Relaxed surfaces of CsLi3Ni10Te2O18 (C2/m)

Miller indices refer to the conventional cell with roughly a = 5.2 Å, b = 9.0 Å, c = 16.9 Å, beta = 91.8°. A slab's termination, or an adsorbate's site, needn't be the most stable one. Unless it was free, the lattice is the bulk crystal's, which may come from another functional.

A (001) slab (2 Cs, 6 Li, 20 Ni, 36 O and 4 Te atoms, net moment 8 μB), relaxed in r2SCAN+U:
68
Lattice="5.1953 0 0 -0.0097 8.9929 0 0 0 33.298" pbc="T T F"
Cs 5.085 8.679 8.502
O 4.235 4.53 10.743
O 1.651 0.025 10.768
O 4.406 1.409 10.754
O 1.657 2.871 10.761
O 1.781 5.971 10.755
O 4.258 7.391 10.791
Te 0.848 1.473 11.741
Ni 3.431 2.945 11.728
Ni 0.82 4.452 11.724
Te 3.423 5.94 11.71
Ni 0.835 7.434 11.809
Ni 3.421 8.939 11.806
O 0.056 0.092 12.941
O 2.453 1.429 12.895
O 5.188 2.836 12.881
O 2.632 4.576 12.918
O 5.032 5.916 12.883
O 2.609 7.324 12.898
Ni 1.689 0.002 14.413
Ni 4.348 1.469 14.406
Ni 4.284 4.5 14.392
Ni 1.75 5.957 14.4
Li 1.735 3.007 14.578
Li 4.316 7.487 14.575
O 3.395 0.024 15.407
O 3.517 2.954 15.407
O 0.79 4.522 15.404
O 0.914 7.443 15.404
O 0.857 1.49 15.452
O 3.449 5.978 15.454
Ni 0.007 2.993 16.647
Li 2.602 4.497 16.645
Ni 5.179 6.002 16.647
Li 5.186 0 16.652
Ni 2.586 1.504 16.651
Ni 2.599 7.487 16.651
O 1.736 3.006 17.846
O 4.329 7.511 17.844
O 4.271 1.543 17.891
O 4.393 4.472 17.891
O 1.67 6.047 17.894
O 1.794 8.967 17.894
Li 0.858 1.489 18.72
Li 3.462 6.002 18.723
Ni 3.44 3.027 18.892
Ni 0.904 4.494 18.885
Ni 0.833 7.533 18.898
Ni 3.494 8.989 18.906
O 2.6 1.66 20.417
O 0.139 3.068 20.403
O 2.537 4.404 20.357
O 5.17 6.166 20.4
O 2.746 7.573 20.415
O 5.146 8.913 20.379
Ni 4.358 4.55 21.492
Ni 1.748 6.055 21.489
Ni 1.773 0.044 21.574
Ni 4.357 1.551 21.57
Te 1.745 3.024 21.557
Te 4.356 7.55 21.588
O 0.936 1.626 22.537
O 3.382 3.088 22.544
O 0.942 4.471 22.53
O 3.521 6.099 22.507
O 0.802 7.519 22.543
O 3.543 8.96 22.555
Cs 2.694 4.811 24.796

A (13-2) slab (5 Cs, 15 Li, 50 Ni, 90 O and 10 Te atoms, net moment 16 μB), relaxed in r2SCAN+U:
170
Lattice="8.9929 0 0 -0.5822 17.6027 0 0 0 31.3142" pbc="T T F"
O 5.381 11.704 8.173
O 8.485 11.704 8.201
Te 6.93 12.806 8.444
Ni 0.783 12.907 8.926
Ni 4.076 12.807 8.952
O 8.466 14.325 9.445
O 2.437 13.938 9.462
O 5.269 14.36 9.465
Li 0.792 15.763 9.848
Ni 6.9 15.636 9.907
Ni 3.935 15.756 9.934
Cs -0.281 9.383 10.236
O 6.897 12.373 10.366
O 2.377 16.875 10.353
O 5.475 16.921 10.351
O 8.327 16.936 10.448
O 1.38 6.827 10.588
O 0.974 12.182 10.793
O 3.842 12.194 10.838
Ni 1.487 0.627 10.862
Li 4.51 0.623 10.901
Ni 7.49 0.703 10.898
O 0.064 1.988 11.196
Ni 8.363 13.423 11.249
Ni 5.445 13.434 11.254
Te 2.394 13.315 11.355
O 3.011 2.003 11.488
O 6.006 1.962 11.492
Li 7.55 3.189 11.78
Ni 1.448 3.253 11.757
Ni 4.556 3.302 11.762
O 3.738 14.719 11.828
O 1.041 14.677 11.875
O 6.92 14.808 12.008
O 2.835 4.825 12.143
O 0.086 4.795 12.206
O 5.886 4.808 12.17
Li 5.418 16.452 12.242
Te 1.455 6.26 12.297
Ni 2.379 16.303 12.259
Ni 8.359 16.363 12.341
Ni 7.426 6.042 12.553
Ni 4.435 6.074 12.574
O 0.917 17.529 12.783
O 4.351 0.042 12.876
O 7.403 0.044 12.862
O -0.033 7.337 12.931
O 2.916 7.355 12.947
Cs 4.175 10.12 12.993
O 5.944 7.414 13.079
Li -0.01 1.392 13.231
O 2.419 12.817 13.201
Ni 2.989 1.376 13.286
Ni 6.014 1.389 13.272
O 5.491 12.91 13.281
O 8.314 12.909 13.304
O 1.607 2.696 13.699
O 4.617 2.704 13.673
O 7.489 2.821 13.747
Te 6.897 14.04 13.851
Ni 0.919 14.063 13.851
Ni 3.915 14.052 13.86
Ni 0.057 4.059 14.119
Ni 6.004 4.082 14.126
Li 2.953 4.008 14.155
O 5.515 15.404 14.328
O 8.273 15.43 14.271
O 1.447 5.664 14.417
O 2.461 15.425 14.465
O 4.587 5.671 14.636
O 7.338 5.697 14.596
Li 0.867 17.208 14.706
Ni 6.916 17.041 14.779
Ni 3.887 17.051 14.76
Ni -0.006 7.036 14.924
Ni 2.928 7.039 14.932
Te 5.975 7.102 14.959
O 5.996 0.734 15.089
O 2.985 0.765 15.124
O 8.935 0.728 15.293
O 4.54 8.255 15.423
O 7.407 8.241 15.453
O 1.465 8.316 15.61
Ni 1.472 2.129 15.654
Li 4.488 2.152 15.657
Ni 7.504 2.175 15.66
Cs -0.299 10.954 15.657
O 6.929 13.591 15.704
O 0.987 13.666 15.861
O 3.854 13.653 15.892
O 0.041 3.577 16.022
O 5.991 3.54 16.19
O 2.98 3.571 16.226
Te 2.419 14.805 16.355
Ni 5.466 14.869 16.382
Ni 8.4 14.872 16.391
Ni 1.478 4.867 16.536
Li 7.527 4.7 16.608
Ni 4.507 4.856 16.554
O 1.056 16.211 16.718
O 3.806 16.236 16.678
O 5.933 6.482 16.849
O 6.947 16.244 16.898
O 0.121 6.477 17.043
O 2.879 6.503 16.986
Ni 2.972 0.223 17.188
Ni 8.919 0.246 17.195
Li 6.023 0.297 17.159
Ni 7.475 7.845 17.463
Te 1.497 7.868 17.463
Ni 4.478 7.856 17.454
O 1.487 1.484 17.567
O 4.359 1.601 17.642
O 7.369 1.608 17.615
Ni 2.962 2.916 18.042
Ni 5.987 2.929 18.028
O 0.08 8.998 18.01
O 2.903 8.998 18.033
Li -0.007 2.913 18.083
O 5.975 9.091 18.114
O 2.45 14.493 18.235
Cs 4.219 11.788 18.321
O 4.625 4.263 18.438
O 5.478 14.553 18.368
O 8.427 14.571 18.383
O 1.573 4.261 18.452
O 7.477 4.379 18.531
Ni 3.959 15.834 18.74
Ni 0.968 15.866 18.761
Ni 0.035 5.545 18.974
Te 6.939 15.648 19.017
Li 2.976 5.455 19.072
Ni 6.015 5.605 19.055
O 2.508 17.1 19.145
O 8.308 17.112 19.108
O 5.559 17.082 19.171
O 1.474 7.1 19.306
O 7.353 7.231 19.439
Li 1.426 1.116 19.534
O 4.656 7.188 19.487
Ni 4.421 1.003 19.552
Ni 7.528 1.052 19.557
O 2.97 2.343 19.823
O 5.965 2.302 19.827
Te 6 8.593 19.959
O 8.913 2.317 20.118
Ni 0.031 8.484 20.065
Ni 2.949 8.474 20.061
Ni 1.486 3.602 20.417
Li 4.466 3.682 20.413
Ni 7.489 3.678 20.452
O 4.552 9.714 20.476
O 7.42 9.725 20.521
O 7.014 15.08 20.726
O 0.067 4.971 20.866
O 1.497 9.535 20.949
O 2.919 4.987 20.963
O 6.017 5.032 20.961
Cs -0.318 12.524 21.078
Ni 4.459 6.152 21.38
Ni 1.494 6.272 21.407
Li 7.602 6.144 21.467
O 3.125 7.547 21.85
O -0.072 7.583 21.869
O 5.957 7.969 21.852
Ni 7.611 9.001 22.389
Ni 4.318 9.1 22.362
Te 1.464 9.101 22.87
O -0.091 10.203 23.113
O 3.013 10.204 23.142

A (111) slab (3 Cs, 9 Li, 30 Ni, 54 O and 6 Te atoms, net moment 11.5 μB), relaxed in r2SCAN+U with the first 39 atoms held:
102
Lattice="5.1953 0 0 2.2698 17.6623 0 0 0 29.5812" pbc="T T F"
Ni 0.842 5.124 12.548
O 3.201 11.572 12.497
Li 0 0 12.637
Ni 6.623 12.539 12.726
O 4.264 6.09 12.777
O 3.393 1.184 13.018
O 4.858 13.581 13.153
Ni 1.69 2.151 13.285
Li 3.133 15.247 13.476
O 5.244 3.538 13.786
O 6.541 16.027 13.762
O 5.663 11.137 13.874
Ni 3.426 4.691 13.99
Te 4.023 12.072 14.135
Ni 4.856 17.23 14.078
O 0.857 0.718 14.404
O 1.645 5.639 14.356
O 2.416 13.176 14.502
Ni 4.351 1.731 14.685
Cs 5.029 8.185 14.791
Ni 5.707 14.639 14.896
O 2.447 3.194 15.079
O 3.217 10.731 15.225
O 4.006 15.652 15.177
Te 0.839 4.299 15.446
Ni 2.276 16.803 15.503
Ni 6.632 11.68 15.591
O 4.395 5.234 15.707
O 3.517 0.344 15.82
O 4.814 12.832 15.795
Li 1.73 1.124 16.105
Ni 3.172 14.219 16.296
O 5.2 2.79 16.428
O 6.664 15.187 16.563
O 5.794 10.28 16.804
Ni 3.434 3.832 16.855
Li 4.863 16.371 16.944
Ni 4.021 11.247 17.033
O 1.661 4.799 17.084
O 5.629 12.909 8.18
Ni 3.96 13.764 8.545
Li 2.136 1.246 8.685
O 0.697 2.417 8.845
O 2.316 14.828 8.9
Ni 4.329 3.39 9.196
Li 5.53 16.3 9.429
O 2.645 4.744 9.534
O 2.999 12.367 9.543
O 3.947 17.343 9.533
Te 6.565 13.358 9.744
Ni 0.89 5.867 9.751
Ni 5.217 0.83 9.933
O 3.404 1.941 10.042
O 4.413 6.86 10.008
O 4.968 14.522 10.177
Ni 1.742 3.061 10.443
Cs 2.531 9.53 10.468
Ni 3.09 15.871 10.564
O 5.062 4.417 10.789
O 5.772 12.049 10.904
O 6.591 16.931 10.853
Te 3.477 5.628 11.091
Ni 2.583 0.392 11.248
O 1.849 6.581 11.337
Ni 3.996 12.974 11.288
O 2.172 14.095 11.47
O 0.894 1.642 11.554
Li 4.307 2.442 11.898
Ni 5.767 15.466 12.025
O 2.619 4.111 12.118
O 4.061 16.453 12.256
O 3.058 17.583 17.274
O 2.254 12.244 17.416
Ni 4.287 0.884 17.591
Li 5.717 13.964 17.714
O 3.948 14.752 18.008
O 2.688 2.29 18.085
Ni 0.863 3.391 18.305
O 3.031 9.796 18.261
Ni 2.264 15.97 18.36
Te 1.401 10.774 18.489
O 4.28 4.325 18.661
O 5.735 17.1 18.723
O 5.01 11.947 18.774
Ni 1.776 0.494 18.989
Cs 2.161 6.847 19.235
Ni 3.093 13.432 19.238
O 5.079 1.852 19.39
O 6.572 14.419 19.36
O 5.647 9.541 19.575
Ni 4.779 15.523 19.713
Te 3.491 3.007 19.833
Ni 3.995 10.572 19.808
O 1.858 4.001 20.028
O 2.259 11.625 20.037
O 3.204 16.715 19.95
Li 6.794 17.59 20.238
Ni 5.777 13.038 20.402
O 2.539 1.548 20.665
O 4.209 13.921 20.753
Ni 0.897 2.593 21.031
O 4.43 3.475 21.385

A (101) slab (5 Cs, 15 Li, 50 Ni, 90 O and 10 Te atoms, net moment 16 μB), relaxed in r2SCAN+U:
170
Lattice="9.0012 0 0 0 17.9029 0 0 0 30.7753" pbc="T T F"
O 0 7.164 7.967
O 3.096 7.36 8.1
O 5.905 7.36 8.1
Ni 1.495 6.337 8.685
Ni 7.506 6.337 8.685
Te 4.501 6.426 8.865
O 3.118 5.039 9.312
O 5.883 5.039 9.312
Cs 0 9.474 9.394
O 0 4.856 9.54
Li 4.501 3.326 9.733
Ni 1.5 3.478 9.883
Ni 7.502 3.478 9.883
O 0 2.202 10.218
O 2.923 2.251 10.28
O 6.078 2.251 10.28
Ni 1.481 0.857 10.739
Li 4.501 0.874 10.747
Ni 7.52 0.857 10.739
O 1.419 6.869 10.742
O 4.501 6.938 10.688
O 7.582 6.869 10.742
O 0 17.379 11.021
Ni 3.003 5.712 11.317
Ni 5.999 5.712 11.317
Te 0 5.754 11.311
O 2.918 17.433 11.267
O 6.083 17.433 11.267
Ni 1.448 16.058 11.496
Ni 7.553 16.058 11.496
Li 4.501 16.213 11.535
O 1.421 4.394 11.77
O 7.58 4.394 11.77
Te 4.501 13.104 11.76
O 0 14.607 11.751
O 2.99 14.599 11.859
O 6.011 14.599 11.859
O 4.501 4.305 11.982
Li 0 2.605 12.195
Ni 3.043 2.738 12.209
Ni 5.958 2.738 12.209
Ni 1.48 13.286 12.157
Ni 7.521 13.286 12.157
O 3.029 11.96 12.436
O 5.973 11.96 12.436
O 0 11.919 12.565
O 4.501 1.383 12.691
O 1.573 1.497 12.679
O 7.429 1.497 12.679
Cs 4.501 9.1 12.706
Li 0 0.046 13.057
Ni 3.007 0.039 13.072
Ni 5.994 0.039 13.072
O 0 6.149 13.175
O 3.087 6.146 13.346
O 5.915 6.146 13.346
O 1.638 16.548 13.441
O 7.363 16.548 13.441
O 4.501 16.579 13.467
Ni 1.507 4.93 13.825
Ni 7.494 4.93 13.825
Ni 3.077 15.198 13.798
Ni 5.924 15.198 13.798
Li 0 15.311 13.773
Te 4.501 4.982 13.87
O 4.501 13.626 13.877
O 3.101 3.604 14.203
O 5.9 3.604 14.203
O 1.404 13.516 14.218
O 7.597 13.516 14.218
O 0 3.508 14.395
Ni 3.026 12.187 14.426
Ni 5.976 12.187 14.426
Te 0 12.104 14.453
Li 4.501 1.788 14.595
Ni 1.452 1.901 14.616
Ni 7.549 1.901 14.616
O 2.936 0.611 14.937
O 6.065 0.611 14.937
O 1.42 10.932 14.921
O 7.581 10.932 14.921
O 0 0.588 15.031
O 4.501 10.9 15.037
Cs 0 8.103 15.388
Ni 1.462 17.054 15.388
Li 4.501 17.054 15.388
Ni 7.539 17.054 15.388
O 4.501 5.305 15.738
O 0 15.618 15.744
O 2.936 15.594 15.838
O 6.065 15.594 15.838
O 1.42 5.273 15.854
O 7.581 5.273 15.854
Ni 1.452 14.304 16.159
Ni 7.549 14.304 16.159
Li 4.501 14.417 16.181
Ni 3.026 4.018 16.35
Ni 5.976 4.018 16.35
Te 0 4.101 16.322
O 0 12.697 16.38
O 1.404 2.689 16.557
O 7.597 2.689 16.557
O 3.101 12.601 16.572
O 5.9 12.601 16.572
O 4.501 2.58 16.898
Te 4.501 11.223 16.905
Ni 1.507 11.275 16.95
Ni 7.494 11.275 16.95
Li 0 0.895 17.002
Ni 3.077 1.007 16.978
Ni 5.924 1.007 16.978
O 4.501 17.529 17.309
O 1.638 17.56 17.335
O 7.363 17.56 17.335
O 3.087 10.059 17.429
O 5.915 10.059 17.429
O 0 10.056 17.6
Li 0 16.159 17.718
Ni 3.007 16.166 17.704
Ni 5.994 16.166 17.704
Cs 4.501 7.105 18.069
O 1.573 14.708 18.097
O 7.429 14.708 18.097
O 4.501 14.822 18.084
O 0 4.287 18.21
O 3.029 4.245 18.339
O 5.973 4.245 18.339
Ni 1.48 2.919 18.618
Ni 7.521 2.919 18.618
Ni 3.043 13.467 18.566
Ni 5.958 13.467 18.566
Li 0 13.6 18.58
O 4.501 11.9 18.794
O 2.99 1.606 18.916
O 6.011 1.606 18.916
O 0 1.598 19.024
Te 4.501 3.101 19.015
O 1.421 11.811 19.006
O 7.58 11.811 19.006
Li 4.501 17.895 19.24
Ni 1.448 0.147 19.279
Ni 7.553 0.147 19.279
Te 0 10.451 19.465
Ni 3.003 10.493 19.458
Ni 5.999 10.493 19.458
O 2.918 16.675 19.508
O 6.083 16.675 19.508
O 0 16.729 19.754
O 1.419 9.336 20.034
O 7.582 9.336 20.034
Ni 1.481 15.348 20.036
Li 4.501 15.331 20.028
Ni 7.52 15.348 20.036
O 4.501 9.267 20.087
O 2.923 13.954 20.496
O 6.078 13.954 20.496
O 0 14.003 20.558
Ni 1.5 12.727 20.892
Ni 7.502 12.727 20.892
Li 4.501 12.879 21.043
O 0 11.349 21.235
Cs 0 6.731 21.381
O 3.118 11.166 21.463
O 5.883 11.166 21.463
Te 4.501 9.779 21.911
Ni 1.495 9.868 22.091
Ni 7.506 9.868 22.091
O 3.096 8.845 22.676
O 5.905 8.845 22.676
O 0 9.041 22.808

A (221) slab (5 Cs, 15 Li, 50 Ni, 90 O and 10 Te atoms, net moment 19.7 μB), relaxed in r2SCAN+U with the first 74 atoms held:
170
Lattice="5.1953 0 0 1.9371 34.3045 0 0 0 29.4556" pbc="T T F"
Te 3.442 5.358 12.425
Li 2.27 17.523 12.396
Te 6.293 29.687 12.366
O 1.802 6.319 12.567
O 5.663 18.745 12.625
O 4.686 30.829 12.591
Ni 3.96 19.738 12.768
Ni 2.781 32.33 12.799
O 3.201 11.463 13.021
O 6.275 33.37 12.95
Ni 2.609 0.248 13.129
Ni 1.428 12.451 13.127
O 2.318 21.177 13.091
Ni 5.696 22.346 13.149
O 0.924 1.481 13.292
O 4.858 13.538 13.42
O 3.915 23.333 13.393
Li 4.332 2.291 13.478
Li 3.133 15.232 13.531
Cs 2.103 25.914 13.504
O 2.607 3.984 13.589
O 5.487 28.494 13.615
O 1.346 16.041 13.717
Ni 0.842 5.072 13.881
Ni 4.856 17.275 13.879
Ni 3.706 29.481 13.86
O 1.889 30.65 13.918
O 4.264 6.06 13.988
O 3.127 18.457 14.058
Ni 1.425 19.497 14.21
Ni 5.442 32.089 14.24
O 5.663 11.204 14.442
O 4.716 20.998 14.417
O 3.739 33.082 14.384
Li 0 0 14.613
Te 4.023 12.164 14.584
Te 3.109 22.14 14.642
O 3.393 1.222 14.843
O 2.416 13.306 14.809
O 1.469 23.101 14.784
Ni 1.69 2.216 14.986
Ni 5.707 14.807 15.016
O 4.006 15.847 15.168
O 2.868 28.245 15.239
O 5.244 3.655 15.308
Ni 2.276 17.03 15.347
Ni 6.291 29.233 15.345
Ni 3.426 4.824 15.366
O 5.787 18.263 15.51
O 1.645 5.811 15.611
O 4.525 30.32 15.637
Cs 5.029 8.391 15.722
Li 3.999 19.073 15.695
Li 2.8 32.014 15.748
O 3.217 10.971 15.833
O 2.275 20.766 15.806
O 6.208 32.823 15.934
Ni 1.437 11.958 16.077
O 4.814 13.127 16.135
Ni 5.704 21.854 16.099
Ni 4.523 34.057 16.097
O 3.931 22.842 16.205
O 0.857 0.935 16.276
Ni 4.351 1.975 16.428
Ni 3.172 14.566 16.458
O 2.447 3.476 16.635
O 1.469 15.56 16.601
O 5.331 27.986 16.659
Li 4.863 16.782 16.831
Te 3.691 28.946 16.801
Te 0.839 4.618 16.86
O 4.395 5.578 17.002
O 2.083 30.088 17.026
O 3.061 18.004 17.06
O 2.939 19.452 8.281
Ni 1.372 20.354 8.526
O 5.63 12.227 8.586
O 4.885 21.811 8.707
Ni 3.966 13.141 8.831
Ni 3.152 22.865 8.801
O 1.5 23.932 8.896
O 2.325 14.227 9.058
Li 5.534 15.869 9.295
Cs 5.271 26.512 9.406
O 3.935 16.784 9.451
Ni 2.364 17.987 9.537
O 5.763 19.143 9.746
Ni 4.046 20.107 9.731
O 3.004 11.872 10.003
O 2.138 21.655 10.015
Te 1.373 12.884 10.069
Te 5.746 22.832 10.135
O 4.123 23.864 10.222
O 4.98 14.089 10.361
O 0.657 1.996 10.473
Ni 3.09 15.478 10.594
Ni 4.282 2.912 10.74
O 1.402 16.566 10.725
O 2.587 4.363 10.95
Ni 4.872 17.722 10.941
O 5.344 28.983 10.86
Ni 0.844 5.425 11.075
O 3.188 18.99 11.131
Ni 3.677 29.954 11.09
O 4.382 6.47 11.198
Cs 2.589 9.158 11.222
Li 1.422 19.781 11.327
O 2.024 30.981 11.276
O 5.778 11.729 11.397
O 4.887 21.558 11.403
Li 5.238 32.813 11.45
Ni 4 12.699 11.636
O 3.602 33.578 11.607
Ni 0.113 0.526 11.697
O 2.175 13.823 11.709
Ni 3.128 22.595 11.661
O 1.351 23.588 11.712
O 3.495 1.627 11.908
Ni 1.78 2.656 11.926
Ni 5.772 15.272 12.034
O 5.028 4.16 12.238
O 4.076 16.276 12.218
O 2.711 28.641 12.233
Ni 1.362 19.025 17.169
Ni 5.384 31.55 17.209
Ni 7.088 33.833 17.437
O 5.74 10.767 17.5
O 4.956 20.473 17.532
O 3.704 32.678 17.474
Li 1.881 1.802 17.64
Ni 3.963 11.713 17.558
Ni 3.133 21.601 17.583
O 3.478 0.687 17.684
O 1.357 22.571 17.838
O 5.107 3.238 17.905
O 2.197 12.804 17.859
Li 5.756 14.435 17.875
Cs 4.583 25.121 17.977
O 2.787 27.804 18.029
O 3.966 15.3 18.108
Ni 3.444 4.363 18.18
Ni 6.286 28.781 18.19
Ni 2.272 16.557 18.267
O 4.524 29.963 18.272
O 1.756 5.239 18.387
O 5.729 17.739 18.506
Ni 2.784 31.344 18.482
Ni 4.034 18.811 18.661
O 6.427 32.367 18.711
Li 4.977 33.562 18.744
O 2.992 10.481 18.949
O 2.158 20.21 18.873
Te 1.348 11.414 19.099
Te 5.758 21.416 19.156
O 4.129 22.428 19.23
O 4.937 12.664 19.252
Ni 3.118 14.031 19.394
Ni 4.835 16.3 19.623
O 1.45 15.201 19.655
Li 1.593 18.529 19.848
O 3.177 17.499 19.874
O 4.811 20.069 20.177
O 5.61 10.401 20.371
Ni 3.939 11.331 20.423
Ni 3.167 21.165 20.398
O 2.204 12.51 20.51
O 1.499 22.066 20.647
Ni 5.724 13.869 20.687
O 4.161 14.884 20.906
Li 2.721 16.05 20.918

A (11-2) slab (3 Cs, 9 Li, 30 Ni, 54 O and 6 Te atoms, net moment 12 μB), relaxed in r2SCAN+U:
102
Lattice="5.1953 0 0 -0.3424 18.8956 0 0 0 29.6348" pbc="T T F"
O 4.38 7.146 8.181
Ni 0.855 6.375 8.707
Li 2.18 3.227 8.784
O 3.809 2.485 8.953
O 2.524 5.362 9.288
O 1.841 7.924 9.395
Ni 0.052 1.447 9.682
Te 3.472 7.03 9.814
Ni 4.367 4.018 9.889
O 2.323 16.417 9.997
O 1.618 0.388 10.17
O 0.918 3.162 10.301
O 5.058 5.962 10.428
Ni 3.941 15.408 10.394
Ni 2.866 18.294 10.597
O 4.295 8.524 10.706
O 0.406 14.445 10.662
Cs -0.159 11.42 10.787
Li 2.617 1.986 10.875
Ni 1.812 4.727 11.157
Ni 0.879 7.713 11.226
O -0.282 16.946 11.235
O 4.294 0.857 11.368
O 2.634 6.683 11.638
Te 1.331 15.825 11.565
O 3.503 3.761 11.666
Ni 0.462 18.861 11.888
O 2.949 14.895 12.044
Ni 0.001 2.702 12.221
O 1.67 9.347 12.188
O 2.149 17.489 12.417
Ni 3.459 8.379 12.549
Li 4.355 5.237 12.564
O 1.627 1.577 12.801
O 0.937 4.44 12.911
Ni 3.957 16.488 13.018
Li 3.396 0.791 13.129
O 0.088 7.411 13.216
O 0.559 15.56 13.321
Ni 2.602 3.335 13.504
O 4.43 9.964 13.457
Ni 1.715 6.052 13.799
Te 0.877 9.105 13.911
O 4.31 2.252 14.05
O 4.787 18.227 13.977
O 3.403 5.144 14.273
Ni 1.355 17.151 14.347
O 2.483 8.051 14.39
Ni 0.806 1.313 14.561
Li -0.01 4.005 14.817
O 1.696 10.597 14.763
Cs 2.417 13.453 14.817
O 3.137 16.309 14.872
Ni 4.37 6.697 15.074
O 2.351 18.855 15.245
Ni 3.478 9.755 15.288
O 1.773 2.867 15.362
O 0.865 5.758 15.585
O 0.047 8.68 15.658
Te 3.956 17.801 15.724
Ni 3.461 1.958 15.836
Ni 2.573 4.675 16.13
O 0.403 16.942 16.178
O 4.275 11.346 16.314
O 5.088 0.6 16.419
Li 1.78 7.22 16.506
Ni 0.877 10.418 16.617
O 4.238 3.57 16.724
O 3.549 6.434 16.834
Li 0.821 2.774 17.071
Ni 1.374 18.528 17.086
O 2.685 9.418 17.218
Ni -0.021 5.308 17.414
O 3.164 17.559 17.447
O 1.884 12.011 17.591
Ni 4.372 8.045 17.747
O 2.542 1.327 17.997
O 1.673 4.25 17.969
Te 3.503 11.081 18.07
O 0.882 7.154 18.267
Ni 4.297 0.297 18.409
O -0.08 9.96 18.4
Ni 3.364 3.284 18.478
Li 2.559 6.025 18.76
Cs -0.203 15.486 18.848
O 0.539 18.382 18.929
Ni 1.967 8.612 19.038
O 4.427 12.462 18.973
O 0.118 2.049 19.207
Ni 0.892 11.498 19.24
O 4.258 4.849 19.334
O 3.558 7.622 19.464
O 2.511 10.489 19.638
Ni 0.809 3.992 19.745
Te 1.704 0.981 19.821
Ni -0.072 6.563 19.953
O 3.334 0.087 20.24
O 2.652 2.649 20.347
O 1.367 5.525 20.682
Ni 4.321 1.636 20.928
Li 2.996 4.784 20.851
O 0.796 0.865 21.454

A (13-3) slab (5 Cs, 15 Li, 50 Ni, 90 O and 10 Te atoms, net moment 19.6 μB), relaxed in r2SCAN+U with the first 68 atoms held:
170
Lattice="8.9929 0 0 3.9115 18.4895 0 0 0 29.0613" pbc="T T F"
Ni 1.502 1.044 12.202
Li 4.494 1.048 12.211
Ni 7.486 1.052 12.22
O 9.014 2.507 12.437
O 5.979 2.488 12.514
O 2.946 2.558 12.553
Ni 1.46 3.812 12.91
Ni 4.495 3.786 12.851
O 5.913 5.477 12.933
O 11.466 13.417 12.944
Li 7.491 3.643 12.96
O 2.824 5.541 13.077
O 9.071 5.519 13.131
O 5.526 13.491 13.058
O 8.38 13.479 13.084
Ni 4.438 6.897 13.376
Ni 7.429 6.902 13.386
Te 10.442 6.941 13.37
Cs 4.2 10.817 13.399
Ni 3.961 14.736 13.423
Te 6.95 14.692 13.428
Ni 9.963 14.732 13.412
O 2.874 8.142 13.741
O 9.013 8.154 13.714
O 5.575 16.093 13.721
O 8.321 16.115 13.667
Li 9.901 17.99 13.838
O 5.926 8.216 13.855
O 11.48 16.156 13.865
Ni 3.905 17.848 13.947
Ni 6.94 17.822 13.888
O 1.542 0.586 14.245
O 7.502 0.656 14.284
O 4.467 0.637 14.361
Ni 2.986 2.1 14.597
Ni 5.995 2.092 14.579
Li 8.987 2.096 14.588
O 4.515 3.555 14.814
O 1.48 3.536 14.891
O 7.439 3.606 14.93
Ni 8.988 4.834 15.228
Li 2.992 4.691 15.337
Ni 5.953 4.86 15.287
O 1.414 6.525 15.31
O 6.967 14.465 15.32
O 10.019 14.539 15.434
O 4.572 6.567 15.508
O 7.318 6.589 15.454
O 3.881 14.527 15.461
Te 5.943 7.989 15.747
Ni 2.93 7.95 15.763
Ni 8.932 7.945 15.753
Cs 8.693 11.865 15.776
Te 11.444 15.74 15.805
Ni 5.464 15.78 15.789
Ni 8.455 15.784 15.799
O 3.822 17.163 16.044
O 4.513 9.202 16.091
O 7.368 9.19 16.118
O 10.069 17.141 16.098
Li 1.491 0.549 16.215
O 10.42 9.264 16.232
O 6.98 17.204 16.242
Ni 4.487 0.406 16.324
Ni 7.522 0.38 16.265
O 6.036 1.634 16.622
O 3.003 1.704 16.661
O 8.96 1.685 16.738
O 2.498 11.738 7.956
O 5.559 11.642 8.069
O 8.382 11.613 8.123
Cs 4.379 8.79 8.61
Ni 3.937 12.722 8.591
Ni 10.019 12.685 8.554
Te 6.97 12.648 8.727
O 8.27 14.12 8.939
O 5.62 14.111 8.971
O 5.847 6.296 9.099
O 11.522 14.266 9.161
Ni 6.957 15.734 9.337
Li 9.98 15.953 9.296
Ni 3.937 15.903 9.373
O 5.513 17.007 9.541
O 11.441 17.133 9.638
O 8.389 17.078 9.651
Ni 3.032 0.079 9.95
Ni 6.026 0.072 9.935
Li 8.921 0.122 9.97
O 4.553 1.388 10.101
O 7.476 1.532 10.231
O 1.511 1.406 10.343
Ni 5.94 2.788 10.542
Ni 9.03 2.83 10.489
Li 3.011 2.748 10.574
O 6.959 12.346 10.585
O 3.896 12.48 10.649
O 10.03 12.49 10.599
O 1.369 4.364 10.799
O 4.547 4.372 10.844
O 7.298 4.409 10.754
Cs 8.732 9.618 10.849
Te 5.922 5.84 10.856
Ni 5.459 13.695 11.043
Ni 8.473 13.686 11.049
Te 11.453 13.673 11.028
Ni 2.897 5.652 11.059
Ni 8.907 5.667 11.086
O 4.428 7 11.34
O 3.852 15.1 11.327
O 7.401 7.004 11.359
O 10.063 15.074 11.364
O 10.41 7.097 11.458
O 6.993 15.107 11.474
Li 5.407 16.949 11.502
Ni 8.42 16.809 11.611
Ni 11.443 16.785 11.589
O 9.953 18.028 11.915
O 6.901 18.099 11.938
O 3.911 18.108 12.004
Ni 1.489 3.105 16.931
Ni 7.475 3.107 16.909
Li 4.477 3.09 16.951
O 5.99 4.513 17.213
O 8.975 4.541 17.161
O 2.923 4.625 17.259
Ni 4.477 5.836 17.536
Li 7.458 5.709 17.641
Ni 1.45 5.899 17.6
O 5.908 7.488 17.678
O 11.479 15.588 17.71
O 2.805 7.592 17.804
O 5.466 15.671 17.83
O 9.097 7.556 17.851
O 8.475 15.69 17.869
Te 10.442 9.008 18.122
Ni 3.953 17.004 18.089
Ni 10.015 17.015 18.124
Ni 4.466 8.922 18.215
Ni 7.404 8.912 18.21
Te 6.965 16.876 18.226
O 8.37 18.337 18.316
O 5.536 18.305 18.45
O 11.514 18.31 18.386
O 2.875 10.197 18.546
O 8.996 10.19 18.493
Cs 4.447 12.875 18.489
Ni 3.03 1.439 18.637
Li 5.981 1.431 18.585
Ni 8.949 1.356 18.68
O 7.467 2.745 18.753
O 1.487 2.658 18.942
O 5.944 10.08 18.96
O 4.413 2.769 19.087
Ni 2.942 4.127 19.242
Ni 5.953 4.064 19.197
Li 9.004 4.095 19.172
O 4.51 5.495 19.486
O 7.35 5.532 19.596
O 1.461 5.582 19.56
Ni 8.887 6.727 19.825
Ni 5.931 6.852 19.83
Li 3.044 6.733 19.895
O 7.552 8.204 20.119
O 4.399 8.255 20.144
O 10.4 8.628 20.085
Ni 8.771 9.793 20.439
Ni 3.054 9.707 20.482
Te 5.91 9.824 20.901
O 4.368 10.95 21.073
O 7.452 10.95 21.108
